Relaxed crystal structures

CuVO3 (R-3), relaxed in r2SCAN:
{"group": "R-3", "cell": {"a": 12.715, "c": 7.074}, "sites": [["Cu", "18f", 0.3824, 0.4361, 0.2839], ["V", "18f", 0.8417, 0.9806, 0.19], ["O", "18f", 0.7295, 0.965, 0.331], ["O", "18f", 0.1413, 0.9111, 0.0016], ["O", "18f", 0.1226, 0.0163, 0.2906]]}
